Relaxed structures from a DFT study of P on Ge's site at the perfect screw dislocation in Ge (Fd-3m)

They can include metastable forms and reference structures, such as a clean host or a free molecule. Learned potentials proposed many of the starting structures, and made any amorphous part.

The defect in the dipole's cell (Ge575P, net moment 1 μB), relaxed in r2SCAN:
576
Lattice="21.2816 -19.7002 2.0054 20.7081 19.7002 -2.014 0 0 16.0607" pbc="T T T"
Ge 30.172 10.251 -0.994
Ge 27.838 9.478 -0.763
Ge 13.866 6.905 -0.66
Ge 13.87 9.363 -0.727
Ge 16.188 10.206 -0.586
Ge 23.175 10.286 -0.561
Ge 16.187 12.667 -0.557
Ge 25.488 13.59 -0.604
Ge 18.553 6.138 -0.487
Ge 25.522 6.194 -0.549
Ge 20.868 6.982 -0.473
Ge 20.857 9.442 -0.521
Ge 23.167 12.747 -0.514
Ge 18.502 13.506 -0.477
Ge 18.587 3.68 -0.339
Ge 18.479 15.964 -0.345
Ge 20.784 16.821 -0.319
Ge 20.72 19.276 -0.066
Ge 14.19 -0.475 0.049
Ge 16.448 0.379 -0.031
Ge 40.817 0.401 -0.01
Ge 5.839 0.473 0.082
Ge 30.086 0.55 0.326
Ge 36.067 3.589 0.319
Ge 25.755 -3.663 0.411
Ge 14.115 -2.939 0.373
Ge 5.714 2.922 0.369
P 33.861 2.664 0.471
Ge 28.074 -2.815 0.559
Ge 8.047 3.672 0.626
Ge 11.826 -6.297 0.749
Ge 11.836 -3.877 0.668
Ge 8.045 6.152 0.729
Ge 30.461 -6.966 0.868
Ge 31.348 6.981 0.907
Ge 10.359 9.423 1.007
Ge 31.355 9.439 0.963
Ge 9.472 -6.988 1.088
Ge 10.36 6.955 1.088
Ge 32.775 -6.163 1.221
Ge 28.994 6.28 1.235
Ge 12.695 10.197 1.232
Ge 32.773 -3.681 1.324
Ge 28.971 3.861 1.338
Ge 26.676 10.29 1.295
Ge 7.066 -2.775 1.439
Ge 12.754 2.798 1.404
Ge 15.05 6.107 1.397
Ge 17.362 9.402 1.439
Ge 24.35 9.471 1.429
Ge 26.675 12.758 1.351
Ge 15.009 13.494 1.431
Ge 22.041 6.167 1.543
Ge 17.371 6.942 1.493
Ge 24.356 7.012 1.467
Ge 19.679 10.243 1.485
Ge 19.67 12.701 1.525
Ge 21.983 13.545 1.518
Ge 4.751 -3.641 1.561
Ge 35.101 -2.922 1.556
Ge 26.697 2.921 1.61
Ge 15.072 3.645 1.551
Ge 10.755 -0.568 1.672
Ge 19.76 2.856 1.705
Ge 22.066 3.707 1.686
Ge 21.952 16.003 1.658
Ge 34.985 -0.468 1.848
Ge 26.635 0.457 1.922
Ge 17.541 -0.454 2.037
Ge 24.377 -0.399 2
Ge 2.293 0.438 1.981
Ge 12.972 0.37 1.964
Ge 19.842 0.402 1.985
Ge 37.308 0.369 1.968
Ge 6.976 -0.34 2.112
Ge 20.042 -16.844 2.261
Ge 22.346 -15.985 2.288
Ge 22.236 -3.702 2.304
Ge 17.595 -2.911 2.278
Ge 24.542 -2.846 2.349
Ge 37.224 2.815 2.321
Ge 22.32 -13.527 2.428
Ge 19.951 -7.008 2.438
Ge 22.266 -6.161 2.448
Ge 15.288 -3.756 2.383
Ge 4.543 3.741 2.383
Ge 17.642 -12.789 2.472
Ge 24.634 -12.685 2.506
Ge 17.638 -10.319 2.526
Ge 24.633 -10.224 2.541
Ge 19.958 -9.47 2.48
Ge 15.301 -6.213 2.523
Ge 15.307 -13.628 2.562
Ge 26.955 -6.921 2.619
Ge 10.626 -2.894 2.614
Ge 12.983 -9.497 2.739
Ge 26.95 -9.379 2.683
Ge 12.989 -7.046 2.743
Ge 29.309 -3.65 2.695
Ge 32.457 3.712 2.675
Ge 29.292 -6.124 2.813
Ge 9.201 3.008 2.76
Ge 32.518 6.158 2.859
Ge 9.105 0.598 3.045
Ge 30.09 0.619 2.964
Ge 30.171 10.271 3.031
Ge 33.979 -7.048 3.227
Ge 8.3 -6.13 3.168
Ge 11.549 6.116 3.168
Ge 8.316 -3.656 3.284
Ge 30.152 3.031 3.286
Ge 11.553 3.644 3.313
Ge 27.838 7.025 3.304
Ge 13.863 9.401 3.294
Ge 27.841 9.484 3.285
Ge 31.618 -2.885 3.354
Ge 13.872 6.934 3.362
Ge 16.188 10.218 3.427
Ge 25.485 13.577 3.399
Ge 18.546 6.129 3.526
Ge 25.519 6.201 3.475
Ge 20.862 6.975 3.538
Ge 20.854 9.434 3.491
Ge 23.172 10.276 3.451
Ge 16.179 12.679 3.452
Ge 23.166 12.736 3.497
Ge 18.496 13.516 3.539
Ge 36.276 -3.743 3.566
Ge 3.547 -2.838 3.629
Ge 16.264 2.817 3.619
Ge 25.531 3.743 3.612
Ge 38.589 -2.913 3.682
Ge 23.229 2.892 3.719
Ge 18.576 3.669 3.673
Ge 18.471 15.976 3.672
Ge 20.778 16.825 3.7
Ge 38.54 -0.456 3.922
Ge 27.965 -0.339 3.879
Ge 3.381 -0.394 3.978
Ge 21.005 -0.423 4.025
Ge 16.31 0.371 3.99
Ge 23.287 0.437 3.996
Ge 33.957 0.39 3.978
Ge 40.839 0.401 3.976
Ge 20.698 19.28 3.976
Ge 13.991 -0.49 4.099
Ge 5.639 0.458 4.063
Ge 23.521 -16.809 4.268
Ge 18.839 -16.03 4.291
Ge 18.764 -3.733 4.303
Ge 21.07 -2.878 4.28
Ge 31.751 -0.563 4.302
Ge 21.146 -12.723 4.445
Ge 18.789 -6.191 4.439
Ge 25.742 -3.642 4.424
Ge 14.113 -2.939 4.388
Ge 5.713 2.922 4.385
Ge 36.047 3.645 4.403
Ge 18.828 -13.572 4.457
Ge 25.806 -13.502 4.517
Ge 21.137 -10.262 4.49
Ge 23.457 -9.419 4.533
Ge 16.475 -7.031 4.517
Ge 23.451 -6.956 4.482
Ge 28.057 -2.776 4.543
Ge 33.723 2.817 4.533
Ge 14.15 -12.789 4.632
Ge 16.477 -9.491 4.55
Ge 25.771 -6.109 4.58
Ge 11.78 -3.688 4.644
Ge 28.128 -12.686 4.692
Ge 14.163 -10.333 4.693
Ge 28.128 -10.229 4.706
Ge 7.992 3.86 4.682
Ge 11.781 -6.167 4.751
Ge 8.001 6.28 4.76
Ge 30.465 -6.984 4.889
Ge 31.334 6.984 4.926
Ge 30.457 -9.445 4.962
Ge 10.364 9.429 5.023
Ge 31.345 9.442 4.988
Ge 9.466 -6.965 5.118
Ge 10.355 6.968 5.097
Ge 32.82 -6.294 5.222
Ge 32.829 -3.873 5.297
Ge 29.026 6.16 5.268
Ge 12.692 10.213 5.278
Ge 26.656 10.318 5.311
Ge 7.077 -2.818 5.421
Ge 28.992 3.683 5.397
Ge 15.05 6.091 5.41
Ge 17.363 9.399 5.449
Ge 24.342 9.472 5.447
Ge 26.657 12.773 5.373
Ge 12.765 2.76 5.452
Ge 17.37 6.936 5.508
Ge 24.345 7.013 5.486
Ge 19.683 10.24 5.498
Ge 19.675 12.701 5.534
Ge 15.015 13.486 5.458
Ge 21.992 13.547 5.528
Ge 4.758 -3.663 5.562
Ge 35.107 -2.931 5.579
Ge 26.676 2.922 5.64
Ge 15.082 3.624 5.571
Ge 22.032 6.171 5.559
Ge 9.074 0.55 5.686
Ge 19.751 2.858 5.719
Ge 22.055 3.713 5.701
Ge 21.965 16.008 5.666
Ge 35.182 -0.466 5.889
Ge 26.823 0.474 5.906
Ge 17.536 -0.457 6.003
Ge 6.859 -0.389 5.976
Ge 24.508 -0.391 6.011
Ge 2.29 0.435 6.048
Ge 19.819 0.402 5.973
Ge 37.443 0.375 5.988
Ge 12.856 0.325 6.128
Ge 20.03 -16.846 6.262
Ge 22.341 -15.995 6.293
Ge 22.245 -3.69 6.324
Ge 17.587 -2.912 6.284
Ge 37.27 2.82 6.332
Ge 22.324 -13.536 6.44
Ge 15.283 -3.761 6.401
Ge 24.557 -2.838 6.376
Ge 4.537 3.739 6.392
Ge 17.655 -12.756 6.49
Ge 24.639 -12.692 6.521
Ge 17.649 -10.296 6.543
Ge 19.967 -9.455 6.499
Ge 19.959 -6.995 6.457
Ge 15.3 -6.219 6.53
Ge 22.275 -6.15 6.466
Ge 15.337 -13.596 6.593
Ge 24.63 -10.233 6.555
Ge 26.948 -6.951 6.626
Ge 9.203 2.874 6.626
Ge 12.975 -9.497 6.722
Ge 26.956 -9.417 6.69
Ge 12.979 -7.037 6.707
Ge 29.269 -3.661 6.677
Ge 32.493 3.641 6.698
Ge 29.272 -6.132 6.82
Ge 10.628 -3.022 6.778
Ge 32.519 6.115 6.846
Ge 31.721 -0.611 6.94
Ge 30.164 10.266 7.05
Ge 10.727 -0.613 7.062
Ge 8.278 -6.125 7.197
Ge 31.622 -3.022 7.221
Ge 11.528 6.109 7.175
Ge 33.975 -7.03 7.294
Ge 8.277 -3.657 7.334
Ge 11.512 3.635 7.297
Ge 27.825 7.037 7.273
Ge 13.871 9.363 7.302
Ge 27.832 9.487 7.272
Ge 30.188 2.883 7.396
Ge 13.866 6.904 7.37
Ge 16.189 10.203 7.44
Ge 25.488 13.59 7.429
Ge 18.554 6.139 7.544
Ge 25.515 6.197 7.485
Ge 20.857 9.442 7.511
Ge 23.175 10.285 7.471
Ge 16.19 12.662 7.465
Ge 23.167 12.747 7.517
Ge 36.279 -3.756 7.581
Ge 3.57 -2.842 7.633
Ge 16.283 2.826 7.648
Ge 25.516 3.741 7.64
Ge 20.869 6.982 7.56
Ge 18.504 13.504 7.551
Ge 38.585 -2.912 7.707
Ge 23.216 2.892 7.732
Ge 18.588 3.681 7.695
Ge 18.483 15.962 7.679
Ge 20.788 16.819 7.708
Ge 33.856 0.327 7.849
Ge 38.535 -0.458 7.983
Ge 3.525 -0.393 7.998
Ge 20.979 -0.423 8.014
Ge 27.85 -0.387 8.036
Ge 16.449 0.379 8
Ge 23.279 0.434 7.964
Ge 40.816 0.403 8.019
Ge 20.727 19.275 7.957
Ge 14.191 -0.474 8.081
Ge 5.842 0.47 8.111
Ge 23.51 -16.806 8.289
Ge 18.866 -16.022 8.311
Ge 18.755 -3.727 8.315
Ge 21.061 -2.877 8.292
Ge 30.067 0.554 8.318
Ge 25.75 -3.664 8.442
Ge 14.116 -2.939 8.404
Ge 5.714 2.92 8.396
Ge 36.07 3.622 8.405
Ge 18.839 -13.565 8.467
Ge 25.808 -13.502 8.54
Ge 21.152 -12.721 8.456
Ge 21.142 -10.263 8.503
Ge 23.459 -9.42 8.547
Ge 16.465 -7.031 8.535
Ge 23.451 -6.961 8.498
Ge 18.78 -6.187 8.453
Ge 33.755 2.756 8.542
Ge 14.144 -12.776 8.644
Ge 16.472 -9.491 8.567
Ge 25.771 -6.126 8.592
Ge 28.068 -2.816 8.588
Ge 14.144 -10.308 8.707
Ge 11.837 -3.876 8.699
Ge 8.047 3.671 8.654
Ge 28.122 -12.665 8.758
Ge 28.124 -10.211 8.752
Ge 11.826 -6.296 8.781
Ge 8.045 6.151 8.759
Ge 30.461 -6.971 8.898
Ge 31.35 6.967 8.931
Ge 30.461 -9.438 8.978
Ge 10.358 9.421 9.037
Ge 31.358 9.429 8.995
Ge 9.47 -6.977 9.129
Ge 10.359 6.953 9.119
Ge 32.776 -6.169 9.252
Ge 28.995 6.28 9.262
Ge 12.695 10.194 9.263
Ge 26.675 10.291 9.332
Ge 32.776 -3.689 9.353
Ge 12.753 2.798 9.435
Ge 28.989 3.861 9.352
Ge 15.05 6.107 9.428
Ge 26.673 12.76 9.386
Ge 7.066 -2.777 9.472
Ge 17.37 6.942 9.524
Ge 24.356 7.012 9.504
Ge 17.361 9.402 9.469
Ge 24.348 9.472 9.464
Ge 19.678 10.243 9.516
Ge 15.017 13.472 9.46
Ge 21.983 13.545 9.548
Ge 4.751 -3.641 9.593
Ge 35.112 -2.945 9.596
Ge 26.709 2.921 9.638
Ge 15.071 3.645 9.582
Ge 22.041 6.167 9.578
Ge 19.669 12.701 9.555
Ge 10.755 -0.568 9.704
Ge 19.761 2.857 9.743
Ge 22.067 3.708 9.728
Ge 21.952 16.003 9.688
Ge 34.995 -0.497 9.872
Ge 24.376 -0.398 10.031
Ge 2.298 0.438 10.008
Ge 12.972 0.37 9.995
Ge 19.843 0.403 10.018
Ge 37.311 0.37 9.995
Ge 26.634 0.457 9.952
Ge 17.542 -0.454 10.07
Ge 6.976 -0.342 10.144
Ge 20.041 -16.841 10.286
Ge 22.346 -15.985 10.315
Ge 22.236 -3.699 10.335
Ge 17.595 -2.911 10.309
Ge 15.287 -3.756 10.414
Ge 24.542 -2.844 10.38
Ge 37.265 2.82 10.353
Ge 4.546 3.741 10.411
Ge 22.32 -13.526 10.457
Ge 17.655 -12.767 10.501
Ge 24.635 -12.685 10.536
Ge 19.965 -9.461 10.511
Ge 19.954 -7.001 10.468
Ge 22.269 -6.157 10.479
Ge 15.335 -13.61 10.594
Ge 17.647 -10.305 10.556
Ge 24.633 -10.224 10.571
Ge 26.955 -6.921 10.649
Ge 15.301 -6.214 10.554
Ge 10.625 -2.894 10.645
Ge 26.95 -9.38 10.713
Ge 29.31 -3.652 10.722
Ge 32.552 3.631 10.71
Ge 12.984 -9.5 10.769
Ge 12.988 -7.049 10.774
Ge 29.293 -6.126 10.842
Ge 9.2 3.008 10.79
Ge 32.548 6.1 10.855
Ge 30.098 0.599 10.959
Ge 9.104 0.598 11.076
Ge 30.182 10.249 11.069
Ge 8.299 -6.13 11.208
Ge 11.548 6.115 11.198
Ge 33.981 -7.053 11.258
Ge 8.315 -3.655 11.321
Ge 30.203 3.004 11.272
Ge 11.551 3.644 11.344
Ge 27.85 7.016 11.338
Ge 13.863 9.399 11.325
Ge 27.846 9.477 11.317
Ge 31.623 -2.892 11.383
Ge 13.871 6.933 11.393
Ge 25.482 13.578 11.431
Ge 25.528 6.198 11.508
Ge 20.852 9.435 11.523
Ge 16.189 10.213 11.46
Ge 23.17 10.278 11.484
Ge 16.181 12.671 11.487
Ge 23.164 12.738 11.529
Ge 36.294 -3.775 11.59
Ge 18.545 6.13 11.557
Ge 20.861 6.976 11.571
Ge 18.496 13.513 11.57
Ge 38.598 -2.921 11.708
Ge 3.546 -2.838 11.66
Ge 16.261 2.817 11.651
Ge 18.572 3.67 11.706
Ge 25.56 3.741 11.65
Ge 18.474 15.973 11.704
Ge 20.779 16.824 11.731
Ge 23.249 2.893 11.756
Ge 38.556 -0.463 11.936
Ge 27.973 -0.341 11.902
Ge 3.381 -0.393 12.008
Ge 16.309 0.37 12.021
Ge 23.293 0.438 12.03
Ge 33.98 0.354 12.003
Ge 40.852 0.398 12.001
Ge 20.699 19.278 12.007
Ge 13.99 -0.492 12.13
Ge 21.008 -0.421 12.057
Ge 5.639 0.459 12.093
Ge 23.525 -16.808 12.294
Ge 18.868 -16.029 12.331
Ge 18.765 -3.732 12.334
Ge 21.071 -2.877 12.311
Ge 31.758 -0.565 12.318
Ge 14.112 -2.941 12.419
Ge 5.712 2.923 12.416
Ge 36.082 3.641 12.424
Ge 18.835 -13.569 12.484
Ge 25.807 -13.502 12.546
Ge 21.15 -12.72 12.476
Ge 21.141 -10.259 12.521
Ge 16.475 -7.031 12.548
Ge 23.454 -6.954 12.512
Ge 18.79 -6.19 12.47
Ge 25.745 -3.64 12.453
Ge 16.479 -9.491 12.581
Ge 23.46 -9.416 12.564
Ge 25.774 -6.107 12.61
Ge 28.062 -2.775 12.57
Ge 33.78 2.772 12.606
Ge 14.165 -12.791 12.654
Ge 28.128 -12.686 12.722
Ge 14.165 -10.335 12.724
Ge 28.129 -10.228 12.737
Ge 11.779 -3.691 12.675
Ge 7.991 3.86 12.712
Ge 11.781 -6.17 12.782
Ge 8 6.28 12.79
Ge 30.466 -6.984 12.919
Ge 30.457 -9.446 12.993
Ge 31.375 6.912 12.955
Ge 31.365 9.392 13.016
Ge 10.355 6.969 13.128
Ge 10.363 9.43 13.054
Ge 9.469 -6.979 13.152
Ge 32.82 -6.296 13.253
Ge 32.834 -3.875 13.327
Ge 29.049 6.143 13.297
Ge 12.692 10.212 13.309
Ge 26.659 10.314 13.34
Ge 29.084 3.665 13.43
Ge 15.049 6.091 13.441
Ge 26.658 12.77 13.402
Ge 7.073 -2.814 13.452
Ge 12.762 2.76 13.482
Ge 17.368 6.937 13.54
Ge 24.348 7.011 13.516
Ge 17.361 9.399 13.484
Ge 24.343 9.471 13.477
Ge 19.681 10.241 13.529
Ge 15.015 13.481 13.492
Ge 4.755 -3.661 13.594
Ge 35.126 -2.972 13.598
Ge 15.078 3.623 13.602
Ge 22.034 6.171 13.588
Ge 19.673 12.702 13.567
Ge 21.99 13.549 13.56
Ge 9.072 0.551 13.717
Ge 19.753 2.858 13.747
Ge 26.739 2.92 13.668
Ge 22.06 3.713 13.729
Ge 21.962 16.009 13.699
Ge 35.225 -0.52 13.882
Ge 26.845 0.47 13.938
Ge 17.536 -0.458 14.034
Ge 6.856 -0.386 14.009
Ge 24.521 -0.388 14.043
Ge 19.819 0.402 14.004
Ge 37.468 0.357 14.004
Ge 2.291 0.436 14.079
Ge 12.854 0.325 14.159
Ge 20.057 -16.849 14.293
Ge 22.359 -15.993 14.325
Ge 17.587 -2.913 14.315
Ge 37.304 2.802 14.335
Ge 15.282 -3.763 14.432
Ge 22.249 -3.688 14.354
Ge 24.562 -2.836 14.406
Ge 4.541 3.741 14.425
Ge 22.327 -13.533 14.471
Ge 17.66 -12.757 14.519
Ge 19.969 -9.454 14.529
Ge 19.961 -6.994 14.488
Ge 22.277 -6.148 14.496
Ge 15.343 -13.598 14.62
Ge 24.642 -12.689 14.552
Ge 17.652 -10.296 14.573
Ge 24.634 -10.229 14.586
Ge 15.3 -6.222 14.561
Ge 26.961 -9.411 14.721
Ge 12.978 -7.04 14.738
Ge 26.955 -6.943 14.657
Ge 29.283 -3.644 14.706
Ge 9.201 2.875 14.658
Ge 12.979 -9.501 14.752
Ge 29.28 -6.12 14.849
Ge 10.627 -3.022 14.808
Ge 32.58 3.575 14.798
Ge 32.552 6.077 14.917
Ge 31.739 -0.574 14.964
Ge 10.725 -0.613 15.092
Ge 8.278 -6.127 15.224
Ge 11.528 6.109 15.206
Ge 33.974 -7.03 15.326
Ge 31.642 -2.995 15.251
Ge 11.511 3.636 15.328
Ge 27.836 7.027 15.298
Ge 8.276 -3.657 15.362
Ge 30.234 2.877 15.486
Ge 36.282 -3.764 15.617
Ge 38.586 -2.916 15.739
Ge 3.567 -2.841 15.665
Ge 16.281 2.826 15.676
Ge 25.536 3.737 15.657
Ge 33.927 0.33 15.822
Ge 23.229 2.891 15.753
Ge 38.536 -0.462 16.017
Ge 3.522 -0.392 16.032
Ge 20.982 -0.422 16.043
Ge 23.284 0.434 15.993
Ge 27.867 -0.385 16.073
Ge 23.515 -16.806 16.323
Ge 18.89 -16.025 16.339
Ge 18.757 -3.727 16.345
Ge 21.063 -2.877 16.321
Ge 18.839 -13.569 16.497
Ge 21.153 -12.721 16.488
Ge 21.143 -10.263 16.534
Ge 23.452 -6.961 16.528
Ge 18.781 -6.187 16.484
Ge 25.809 -13.5 16.571
Ge 16.474 -9.492 16.598
Ge 23.46 -9.42 16.578
Ge 16.467 -7.032 16.566
Ge 25.772 -6.124 16.623
Ge 14.151 -12.77 16.669
Ge 14.147 -10.303 16.739
Ge 28.122 -12.663 16.789
Ge 28.125 -10.209 16.783
Ge 30.462 -9.434 17.008
